Relaxed surfaces of SrNi2As2O8 (I41cd)

Miller indices refer to the conventional cell with roughly a = 12.1 Å, c = 8.2 Å. A slab's termination, or an adsorbate's site, needn't be the most stable one. Unless it was free, the lattice is the bulk crystal's, which may come from another functional.

A (101) slab (16 As, 16 Ni, 64 O and 8 Sr atoms), relaxed in r2SCAN+U with the first 44 atoms held:
104
Lattice="9.5381 0 0 1.7637 9.3736 0 0 0 29.4603" pbc="T T F"
Sr 1.697 1.407 12.07
O 5.906 7.485 12.335
O 8.493 4.458 12.375
As 8.228 2.802 12.522
O 3.862 5.697 12.716
Ni 2.509 7.325 12.723
O 6.554 2.655 12.833
O 10.72 8.845 12.944
O 8.603 7.077 13.04
As 9.044 8.707 13.012
As 3.458 4.075 13.069
O 4.192 0.782 13.247
Ni 9.924 5.539 13.327
O 1.785 3.95 13.39
As 5.46 8.551 13.559
O 9.228 2.165 13.725
O 3.777 8.621 13.675
Sr 6.466 5.363 13.771
O 6.826 0.221 14.4
Ni 5.539 1.902 14.435
O 4.459 3.64 14.359
O 1.741 6.66 14.504
Ni 0.77 3.306 15.039
O 8.961 4.938 15.034
O 6.248 7.963 14.957
O 1.915 1.634 15.168
Sr 11.235 9.318 15.471
O 6.684 2.957 15.737
O 4.188 6.059 15.777
As 2.511 6.105 15.924
O 4.549 1.279 16.118
Ni 7.662 9.022 16.125
O 2.057 4.487 16.235
O 8.911 7.437 16.346
O 6.782 5.683 16.442
As 8.466 5.815 16.414
As 2.88 1.183 16.471
O 9.318 2.512 16.648
Ni 5.514 7.266 16.729
O 4.212 8.935 16.792
As 7.649 2.322 16.961
O 7.407 0.655 17.077
O 2.07 7.206 17.127
Sr 4.702 3.9 17.172
O 3.75 0.541 7.778
O 3.073 7.934 8.207
O 5.251 4.573 8.299
Ni 4.257 6.408 8.395
O 10.163 5.885 8.942
Sr 3.412 2.673 8.985
O 7.785 8.919 9.046
O 7.956 4.09 9.067
As 6.102 9.092 9.08
O 5.662 7.422 9.33
O 1.062 1.142 9.408
Ni 9.36 2.793 9.502
As 6.328 4.089 9.528
As 2.468 8.819 9.501
O 10.336 8.714 9.66
O 3.301 5.464 9.84
O 5.922 2.442 9.881
Ni 7.27 0.749 9.985
As 1.613 5.342 10.13
O 1.414 3.632 10.228
Sr 8.283 6.806 10.308
O 3.851 0.65 10.444
O 6.158 5.157 10.837
O 3.242 8.242 10.949
Ni 4.677 6.608 11.024
O 8.609 1.948 11.088
Ni 5.157 1.589 11.65
O 1.227 6.142 11.589
O 6.506 0.005 11.652
O 3.721 3.041 11.753
O 2.644 2.253 17.754
Ni 1.14 3.642 17.837
O 9.258 5.173 17.771
O 6.826 8.415 17.849
O 7.239 3.209 18.361
O 4.781 6.35 18.476
Ni 3.365 8.017 18.455
O 0.168 0.121 18.675
O 2.415 4.643 18.999
Sr 9.4 7.823 19.016
O 4.921 1.52 19.251
As 6.485 9.19 19.342
Ni 8.556 4.464 19.485
O 9.931 2.815 19.608
O 4.794 9.089 19.638
O 7.212 5.834 19.741
As 5.548 5.744 19.921
As 9.536 1.169 19.995
Ni 6.474 2.417 19.963
O 5.189 4.047 19.995
O 2.381 7.21 20.138
Sr 2.952 2.61 20.419
As 1.922 5.54 20.377
O 9.778 5.729 20.373
O 7.91 1.185 20.461
O 7.517 8.618 20.475
Ni 3.808 8.188 21.082
O 1.098 0.681 21.198
O 4.959 6.622 21.226
O 2.506 4.709 21.675

A (110) slab (16 As, 16 Ni, 64 O and 8 Sr atoms), relaxed in r2SCAN+U with the first 70 atoms held:
104
Lattice="8.2031 0 0 4.1016 8.6112 0 0 0 34.3547" pbc="T T F"
O 6.223 1.35 12.006
O 2.122 1.287 12.069
Ni 4.391 4.292 12.108
O 10.754 7.179 12.101
As 1.327 2.773 12.179
O 2.357 4.136 12.167
O 6.435 4.415 12.201
O 6.653 7.229 12.152
As 7.479 5.766 12.251
O 4.384 0.109 13.543
As 5.429 1.46 13.492
O 4.602 2.923 13.592
O 8.703 2.873 13.642
As 3.378 7.079 13.564
O 4.408 8.442 13.577
Ni 6.442 8.598 13.636
O 4.172 5.592 13.675
O 8.274 5.656 13.738
O 6.458 1.448 14.855
O 10.536 7.13 14.915
Ni 8.492 1.389 15.011
Sr 2.207 4.306 15.025
Sr 6.309 4.306 15.025
Ni 8.492 7.222 15.038
O 2.333 1.482 15.134
O 6.458 7.163 15.194
O 8.274 2.956 16.311
Ni 6.442 0.013 16.413
O 4.172 3.019 16.374
O 8.703 5.738 16.407
O 4.408 0.169 16.472
As 3.378 1.532 16.485
O 4.602 5.688 16.457
O 4.384 8.502 16.506
As 5.429 7.151 16.557
As 7.479 2.845 17.798
O 6.435 4.196 17.849
O 2.551 1.433 17.948
O 6.653 1.383 17.898
Ni 4.391 4.319 17.941
O 2.357 4.475 17.882
As 9.53 5.838 17.87
O 6.223 7.261 18.044
O 10.325 7.325 17.98
O 8.509 2.858 19.161
O 8.485 5.787 19.221
Sr 0.156 0 19.33
Sr 4.258 0 19.33
Ni 2.34 2.917 19.317
Ni 6.442 5.694 19.344
O 4.384 2.824 19.439
O 4.408 5.753 19.5
O 2.122 1.35 20.617
O 6.223 1.287 20.68
Ni 8.492 4.292 20.719
O 6.653 7.179 20.713
As 5.429 2.773 20.79
O 6.458 4.136 20.778
O 2.333 4.415 20.812
O 10.754 7.229 20.763
As 3.378 5.766 20.863
As 1.327 1.46 22.103
O 0.282 0.109 22.154
O 8.703 2.923 22.203
As 7.479 7.079 22.176
O 8.509 8.442 22.188
Ni 10.543 8.598 22.247
O 4.602 2.873 22.253
O 8.274 5.592 22.286
O 4.172 5.656 22.349
O 4.244 2.819 7.833
O 4.53 5.862 7.877
As 3.287 2.864 9.13
As 5.494 5.76 9.167
O 2.363 1.474 9.411
O 2.207 4.261 9.351
O 6.572 4.366 9.362
Ni 8.493 4.304 9.54
O 6.416 7.15 9.47
Sr 3.996 0.086 10.629
O 4.344 2.834 10.598
O 4.436 5.775 10.633
Sr 4.7 8.485 10.649
Ni 6.327 2.98 10.798
Ni 10.654 5.607 10.82
O 8.405 2.782 10.865
O 8.586 5.779 10.923
O 2.433 1.474 23.432
Ni 4.501 1.301 23.535
O 6.354 7.088 23.49
Ni 4.277 7.286 23.557
O 6.486 1.469 23.722
Sr 6.75 4.18 23.706
Sr 10.148 4.392 23.726
O 10.496 7.139 23.757
Ni 6.442 8.609 24.815
O 8.467 2.845 24.885
O 8.515 5.779 24.944
O 0.419 0.06 24.993
O 8.359 8.567 25.004
As 7.545 1.454 25.188
As 9.439 7.169 25.225
O 6.581 1.557 26.478
O 10.397 7.124 26.522

A (112) slab (24 As, 24 Ni, 96 O and 12 Sr atoms), relaxed in r2SCAN+U with the first 56 atoms held:
156
Lattice="9.5381 0 0 0 17.2224 0 0 0 27.7122" pbc="T T F"
As 6.408 1.532 11.671
As 1.638 2.773 11.671
Ni 4.657 4.319 11.96
Ni 9.426 17.209 11.96
O 1.396 1.287 12.436
O 6.165 3.019 12.436
O 1.454 9.961 12.463
O 6.223 11.567 12.463
O 5.976 0.169 12.606
O 1.207 4.136 12.606
O 5.956 8.502 12.57
O 1.187 13.026 12.57
O 5.906 5.688 12.788
O 1.182 7.179 12.81
O 5.951 14.349 12.81
O 1.137 15.84 12.788
As 9.044 7.079 12.927
As 4.275 14.449 12.927
Ni 2.509 5.694 13.208
Ni 7.302 10 13.22
Ni 2.533 11.528 13.22
Ni 7.278 15.834 13.208
As 5.46 7.151 13.492
As 0.691 14.377 13.492
O 8.603 5.592 13.597
O 3.777 7.261 13.57
O 8.546 14.267 13.57
O 3.834 15.936 13.597
O 8.631 0.109 13.845
O 3.862 4.196 13.845
O 8.59 8.442 13.851
O 3.821 13.086 13.851
O 3.724 1.383 14.02
O 8.493 2.923 14.02
O 3.679 10.044 13.999
O 8.448 11.484 13.999
Ni 5.155 0.013 14.468
Ni 0.386 4.292 14.468
As 8.228 1.46 14.81
As 3.458 2.845 14.81
Sr 1.697 0 14.945
Sr 6.466 4.306 14.945
Sr 1.697 8.611 14.945
Sr 6.466 12.917 14.945
O 6.248 7.163 15.007
O 6.313 10.093 15.012
O 1.544 11.435 15.012
O 1.479 14.365 15.007
O 1.741 5.787 15.106
O 6.51 15.741 15.106
O 6.554 1.448 15.153
O 1.785 2.858 15.153
As 4.644 10.144 15.374
As 9.413 11.384 15.374
Ni 7.662 8.598 15.662
Ni 2.893 12.93 15.662
O 5.448 5.612 7.66
O 0.679 15.917 7.66
O 7.741 0.125 8.956
O 2.973 4.181 8.956
O 2.725 7.005 9.021
O 7.493 14.523 9.02
As 6.131 5.914 9.089
O 7.853 5.896 9.144
As 1.362 15.614 9.089
O 3.084 15.633 9.144
Ni 9.204 1.128 9.619
Ni 4.435 3.177 9.619
As 2.444 5.556 9.749
Ni 9.323 7.11 9.709
Ni 4.554 14.418 9.709
As 7.213 15.972 9.749
O 5.659 7.322 9.956
O 0.89 14.206 9.956
O 0.779 5.513 10.117
O 0.828 8.764 10.095
O 5.597 12.765 10.095
O 5.548 16.015 10.118
O 5.787 4.52 10.183
O 1.018 17.008 10.183
O 5.421 1.554 10.301
O 0.652 2.751 10.301
O 5.437 9.987 10.333
O 0.668 11.541 10.333
Sr 3.47 8.396 10.783
Ni 6.85 8.592 10.789
Ni 2.081 12.937 10.789
Sr 8.239 13.132 10.783
Sr 8.26 4.346 11.094
As 0.429 10.06 11.098
As 5.198 11.468 11.098
Sr 3.491 17.182 11.094
O 8.084 1.541 11.332
O 3.315 2.764 11.332
O 3.262 5.667 11.333
O 8.031 15.861 11.333
O 8.272 7.154 11.427
O 8.266 10.001 11.42
O 3.497 11.527 11.42
O 3.503 14.374 11.427
O 9.217 1.323 16.198
O 4.448 2.983 16.198
O 9.174 9.928 16.231
O 4.405 11.6 16.231
O 8.866 4.391 16.331
O 4.097 17.137 16.331
O 4.146 8.812 16.357
O 8.915 12.716 16.357
O 8.844 7.168 16.518
O 4.075 14.36 16.518
As 2.396 5.95 16.676
As 7.165 15.579 16.676
O 4.081 5.87 16.814
Ni 5.471 7.263 16.808
Ni 0.703 14.265 16.808
O 8.851 15.658 16.813
Ni 5.481 1.368 16.887
Ni 0.712 2.938 16.887
As 8.38 5.729 17.272
As 3.611 15.799 17.272
O 6.678 5.67 17.35
O 1.996 7.47 17.384
O 6.766 14.059 17.384
O 1.91 15.858 17.351
O 6.753 8.668 17.498
O 1.985 12.86 17.498
O 1.886 4.613 17.593
O 6.656 16.915 17.593
O 1.928 1.607 17.682
O 6.697 2.699 17.682
Ni 3.288 8.98 18.101
Ni 8.057 12.55 18.101
O 1.747 10.13 18.324
O 6.518 11.4 18.32
Sr 0.036 0.167 18.529
Sr 4.806 4.139 18.529
Sr 9.371 8.561 18.503
Sr 4.603 12.966 18.503
O 9.131 5.77 18.805
As 6.386 9.746 18.804
As 1.617 11.784 18.806
O 4.362 15.758 18.805
O 4.398 1.55 18.921
O 9.167 2.755 18.921
Ni 5.627 0.016 19.244
As 2.68 1.702 19.213
As 7.449 2.603 19.213
Ni 0.858 4.29 19.244
O 4.761 9.508 19.2
O 9.531 12.027 19.202
O 7.294 0.992 19.787
O 2.525 3.313 19.787
O 7.542 9.395 19.924
O 2.773 12.136 19.925
O 1.97 0.533 20.13
O 6.739 3.773 20.13

A (100) slab (16 As, 16 Ni, 64 O and 8 Sr atoms), relaxed in r2SCAN+U with the first 44 atoms held:
104
Lattice="8.2031 0 0 0 12.1781 0 0 0 27.6334" pbc="T T F"
Sr 0.156 0 11.925
Sr 4.258 0 11.925
O 6.223 1.864 11.88
O 4.602 4.098 11.889
Sr 2.207 6.089 11.925
Sr 6.309 6.089 11.925
O 0.5 8.08 11.889
O 2.122 10.314 11.88
O 2.122 1.864 11.969
O 0.5 4.098 11.96
O 4.602 8.08 11.96
O 6.223 10.314 11.969
As 5.429 2.993 12.853
As 1.327 9.185 12.853
O 4.384 2.074 13.844
O 6.458 3.948 13.826
O 0.071 6.044 13.789
O 4.172 6.134 13.789
O 2.357 8.23 13.826
O 0.282 10.104 13.844
O 2.551 0.035 13.915
O 6.653 12.143 13.915
Ni 2.34 2.053 13.997
Ni 0.289 4.017 13.978
O 2.333 4.169 13.999
O 6.435 8.009 13.999
Ni 4.391 8.161 13.978
Ni 6.442 10.125 13.997
O 0.306 1.901 14.065
O 4.408 10.277 14.065
As 3.378 5.161 14.918
As 7.479 7.017 14.918
As 7.479 0.928 15.02
As 3.378 11.25 15.02
O 6.435 1.92 15.94
Ni 6.442 4.036 15.942
O 4.408 4.188 15.873
O 0.306 7.99 15.873
Ni 2.34 8.142 15.942
O 2.333 10.258 15.94
Ni 4.391 2.072 15.961
O 2.551 6.124 16.023
O 6.653 6.054 16.023
Ni 0.289 10.106 15.961
O 0.092 0.063 7.58
O 4.196 12.118 7.58
O 2.565 6.014 7.663
O 6.669 6.167 7.663
O 2.39 2.119 7.838
O 6.49 10.061 7.837
O 0.248 3.986 7.904
O 4.349 8.193 7.906
Ni 0.41 1.919 8.063
Ni 2.223 4.153 8.081
Ni 6.321 8.027 8.08
Ni 4.505 10.261 8.064
As 3.422 0.984 8.638
As 7.522 11.194 8.637
As 7.435 5.116 8.723
As 3.332 7.062 8.724
O 4.52 2.013 9.482
O 0.419 10.165 9.479
O 6.331 4.088 9.556
O 2.23 8.089 9.559
O 2.606 0.049 9.794
O 6.709 12.131 9.794
Ni 6.483 2.011 9.904
Ni 4.354 4.048 9.926
O 0.029 6.063 9.891
O 4.131 6.116 9.891
Ni 0.253 8.131 9.928
Ni 2.383 10.168 9.901
O 0.286 2.051 10.042
O 4.388 10.129 10.043
O 2.354 3.97 10.058
O 6.456 8.21 10.056
As 1.327 2.993 11.042
As 5.428 9.186 11.042
O 2.416 2.279 16.018
O 0.219 3.859 16.021
O 4.321 8.319 16.021
O 6.517 9.899 16.018
O 4.21 0.061 16.07
O 0.109 12.117 16.07
As 1.32 3.062 17.127
As 5.421 9.116 17.127
O 6.284 4.186 17.943
O 2.184 7.993 17.943
O 0.793 1.766 18.046
O 4.5 1.948 17.971
O 0.399 10.23 17.97
O 4.895 10.412 18.046
O 1.846 4.354 18.054
Sr 3.962 5.947 18.137
Sr 8.062 6.229 18.137
O 5.947 7.824 18.054
Sr 6.89 0.114 18.187
Sr 2.789 12.064 18.187
As 5.432 3.039 18.947
As 1.33 9.139 18.947
O 6.426 1.977 19.747
O 2.324 10.202 19.747
O 4.476 4.136 19.775
O 0.375 8.042 19.774
